Relaxed crystal structures

Ti2MoMn (Fm-3m), relaxed in PBEsol:
{"group": "Fm-3m", "cell": {"a": 6.102}, "sites": [["Ti", "8c", 0.25, 0.25, 0.25], ["Mn", "4a", 0, 0, 0], ["Mo", "4b", 0.5, 0.5, 0.5]]}

Ti2FeGa (Fm-3m), relaxed in r2SCAN:
{"group": "Fm-3m", "cell": {"a": 6.19}, "sites": [["Ti", "8c", 0.25, 0.25, 0.25], ["Ga", "4a", 0, 0, 0], ["Fe", "4b", 0.5, 0.5, 0.5]]}

Ti2VZn (P42/mmc), relaxed in r2SCAN:
{"group": "P4_2/mmc", "cell": {"a": 4.966, "c": 4.996}, "sites": [["Ti", "4k", 0.2499, 0.5, 0.5], ["V", "2e", 0, 0, 0.25], ["Zn", "2c", 0, 0.5, 0]]}
